Relaxed structures from a DFT study of interstitial B in SiGe (F-43m); an ordered alloy

They can include metastable forms, forms that only their symmetry keeps from distorting, and reference structures, such as a clean host or a free molecule. Many lattices were held, and may come from another functional. Learned potentials proposed many of the starting structures, and made any amorphous part.

A supercell with the defect (1 B, 108 Ge and 108 Si atoms, charge +1), relaxed in r2SCAN:
217
Lattice="-0.0001 0 -16.6403 16.6402 0 0.0001 0 -16.6402 0" pbc="T T T"
Ge 5.562 -16.637 -16.638
Ge 2.771 -13.855 -16.623
Ge 5.548 -11.094 -16.637
Ge 2.775 -8.326 -16.635
Ge 8.32 -8.32 -16.637
Ge 5.551 -5.551 -16.616
Ge 16.637 -5.562 -16.637
Ge 11.094 -5.548 -16.637
Ge 8.326 -2.775 -16.635
Ge 13.855 -2.771 -16.623
Ge 2.67 -2.671 -16.592
Si 1.388 -15.293 -15.294
Si 12.486 -15.255 -15.256
Si 9.71 -12.48 -15.254
Si 15.255 -12.486 -15.256
Si 1.385 -9.71 -15.252
Si 6.934 -9.707 -15.252
Si 12.48 -9.71 -15.254
Si 9.707 -6.934 -15.252
Si 9.71 -1.385 -15.252
Si 15.292 -1.389 -15.293
Si 6.941 -15.246 -15.247
Si 4.163 -12.472 -15.244
Si 4.157 -6.939 -15.246
Si 15.246 -6.941 -15.247
Si 1.348 -4.164 -15.242
Si 6.939 -4.157 -15.246
Si 12.472 -4.163 -15.244
Si 4.164 -1.348 -15.242
Ge 2.771 -16.624 -13.855
Ge 0.001 -13.895 -13.895
Ge 5.549 -13.864 -13.863
Ge 11.098 -13.869 -13.869
Ge 2.773 -11.092 -13.862
Ge 8.324 -11.094 -13.866
Ge 13.869 -11.098 -13.869
Ge 0 -8.324 -13.865
Ge 5.547 -8.323 -13.863
Ge 11.094 -8.324 -13.867
Ge 2.777 -5.54 -13.871
Ge 8.323 -5.547 -13.862
Ge 13.864 -5.549 -13.863
Ge 5.539 -2.777 -13.871
Ge 11.092 -2.773 -13.862
Ge 16.624 -2.772 -13.855
Ge 8.324 0 -13.865
Ge 13.895 -0.002 -13.894
Si 9.71 -15.253 -12.481
Si 15.256 -15.256 -12.487
Si 4.163 -15.244 -12.473
Si 1.385 -12.496 -12.497
Si 6.936 -12.478 -12.479
Si 12.481 -12.481 -12.482
Si 4.159 -9.707 -12.476
Si 9.707 -9.707 -12.48
Si 15.253 -9.71 -12.481
Si 1.382 -6.928 -12.485
Si 6.933 -6.934 -12.479
Si 12.478 -6.936 -12.479
Si 4.158 -4.158 -12.477
Si 9.707 -4.159 -12.476
Si 15.244 -4.163 -12.473
Si 1.387 -1.388 -12.482
Si 6.928 -1.383 -12.486
Si 12.496 -1.385 -12.497
Ge 5.548 -16.638 -11.093
Ge 2.773 -13.862 -11.092
Ge 8.324 -13.867 -11.093
Ge 13.869 -13.869 -11.097
Ge 0.002 -11.103 -11.102
Ge 5.549 -11.093 -11.092
Ge 11.095 -11.095 -11.095
Ge 2.773 -8.316 -11.095
Ge 8.322 -8.322 -11.092
Ge 13.867 -8.324 -11.093
Ge 5.547 -5.547 -11.091
Ge 11.093 -5.549 -11.092
Ge 16.638 -5.548 -11.093
Ge 2.771 -2.771 -11.091
Ge 8.316 -2.773 -11.095
Ge 13.862 -2.773 -11.092
Ge 0 0 -11.098
Ge 11.102 -0.002 -11.102
Si 1.385 -15.251 -9.711
Si 6.934 -15.252 -9.708
Si 12.48 -15.253 -9.711
Si 4.158 -12.476 -9.707
Si 9.707 -12.479 -9.708
Si 15.253 -12.48 -9.711
Si 1.385 -9.71 -9.712
Si 6.934 -9.706 -9.707
Si 12.479 -9.707 -9.708
Si 4.159 -6.934 -9.707
Si 9.706 -6.934 -9.707
Si 15.252 -6.934 -9.708
Si 1.384 -4.16 -9.708
Si 6.934 -4.159 -9.707
Si 12.476 -4.158 -9.707
Si 4.16 -1.385 -9.708
Si 9.71 -1.385 -9.712
Si 15.251 -1.385 -9.711
Ge 2.775 -16.636 -8.325
Ge 8.322 -16.637 -8.322
Ge 0 -13.865 -8.324
Ge 5.547 -13.863 -8.323
Ge 11.094 -13.867 -8.324
Ge 2.773 -11.096 -8.317
Ge 8.321 -11.093 -8.321
Ge 13.867 -11.094 -8.324
Ge 5.547 -8.321 -8.321
Ge 11.093 -8.321 -8.321
Ge 16.637 -8.322 -8.322
Ge 2.77 -5.548 -8.322
Ge 8.321 -5.547 -8.321
Ge 13.863 -5.547 -8.323
Ge 5.549 -2.77 -8.322
Ge 11.096 -2.773 -8.317
Ge 16.636 -2.775 -8.325
Ge 13.865 0 -8.324
Si 1.38 -1.379 -6.951
Si 9.707 -15.251 -6.935
Si 4.157 -15.247 -6.939
Si 15.245 -15.245 -6.943
Si 1.383 -12.484 -6.93
Si 6.933 -12.478 -6.934
Si 12.478 -12.478 -6.937
Si 4.159 -9.706 -6.935
Si 9.706 -9.706 -6.934
Si 15.251 -9.707 -6.935
Si 1.386 -6.932 -6.932
Si 6.935 -6.935 -6.936
Si 12.478 -6.933 -6.934
Si 4.168 -4.168 -6.946
Si 9.707 -4.159 -6.935
Si 15.247 -4.157 -6.939
Si 6.932 -1.386 -6.932
Si 12.484 -1.383 -6.93
Ge 5.555 -16.616 -5.55
Ge 16.637 -16.637 -5.563
Ge 2.772 -2.772 -5.582
Ge 11.093 -16.638 -5.548
Ge 2.777 -13.871 -5.539
Ge 8.323 -13.863 -5.547
Ge 13.864 -13.864 -5.549
Ge 5.547 -11.093 -5.547
Ge 11.092 -11.092 -5.548
Ge 16.638 -11.094 -5.548
Ge 2.77 -8.323 -5.549
Ge 8.321 -8.321 -5.546
Ge 13.863 -8.323 -5.547
Ge 16.616 -5.554 -5.55
Ge 5.55 -5.55 -5.549
Ge 11.093 -5.547 -5.547
Ge 8.323 -2.77 -5.549
Ge 13.871 -2.777 -5.539
Si 1.348 -15.242 -4.166
Si 6.94 -15.245 -4.158
Si 12.472 -15.244 -4.164
Si 4.157 -12.477 -4.158
Si 9.707 -12.476 -4.16
Si 15.244 -12.472 -4.164
Si 1.385 -9.708 -4.161
Si 6.934 -9.707 -4.16
Si 12.476 -9.707 -4.16
Si 4.169 -6.947 -4.17
Si 9.707 -6.934 -4.16
Si 15.245 -6.94 -4.158
Si 6.947 -4.169 -4.17
Si 12.477 -4.157 -4.158
Si 9.708 -1.385 -4.161
Si 15.242 -1.348 -4.166
Si 1.37 -4.141 -4.139
Si 4.142 -1.37 -4.138
Ge 8.326 -16.635 -2.774
Ge 13.857 -16.624 -2.771
Ge 5.54 -13.871 -2.777
Ge 11.093 -13.863 -2.772
Ge 16.624 -13.857 -2.771
Ge 2.771 -11.092 -2.771
Ge 8.317 -11.096 -2.771
Ge 13.863 -11.093 -2.772
Ge 5.549 -8.323 -2.77
Ge 11.096 -8.317 -2.771
Ge 16.635 -8.326 -2.774
Ge 2.773 -5.586 -2.77
Ge 8.323 -5.549 -2.77
Ge 13.871 -5.54 -2.777
Ge 5.587 -2.773 -2.77
Ge 11.092 -2.771 -2.771
Ge 2.676 -16.592 -2.676
Ge 16.592 -2.677 -2.675
Si 2.52 -2.52 -2.52
Si 9.71 -15.251 -1.385
Si 15.292 -15.293 -1.388
Si 1.387 -12.481 -1.388
Si 6.929 -12.484 -1.384
Si 12.495 -12.495 -1.386
Si 4.16 -9.708 -1.385
Si 9.709 -9.709 -1.386
Si 15.251 -9.71 -1.385
Si 1.379 -6.952 -1.381
Si 6.93 -6.931 -1.388
Si 12.484 -6.929 -1.383
Si 9.708 -4.16 -1.385
Si 4.142 -4.142 -1.369
B 1.355 -1.356 -1.356
Si 6.953 -1.379 -1.38
Si 12.481 -1.387 -1.388
Si 4.164 -15.24 -1.349
Si 15.24 -4.165 -1.348
Ge 0.116 -0.117 -0.112
Ge 8.324 -13.865 0.001
Ge 13.894 -13.893 -0.001
Ge 0 -11.098 0
Ge 11.101 -11.101 -0.002
Ge 13.865 -8.324 0.001
Ge 11.097 0 0
